Relaxed crystal structures

CrPd7Si (P4/nmm), relaxed in r2SCAN:
{"group": "P4/nmm", "origin": 1, "cell": {"a": 3.929, "c": 17.52}, "sites": [["Pd", "2a", 0, 0, 0], ["Pd", "2c", 0, 0.5, 0.1107], ["Pd", "2c", 0, 0.5, 0.8893], ["Pd", "4f", 0, 0, 0.2265], ["Si", "2c", 0, 0.5, 0.3057], ["Pd", "4f", 0, 0, 0.3886], ["Cr", "2c", 0, 0.5, 0.5033]]}
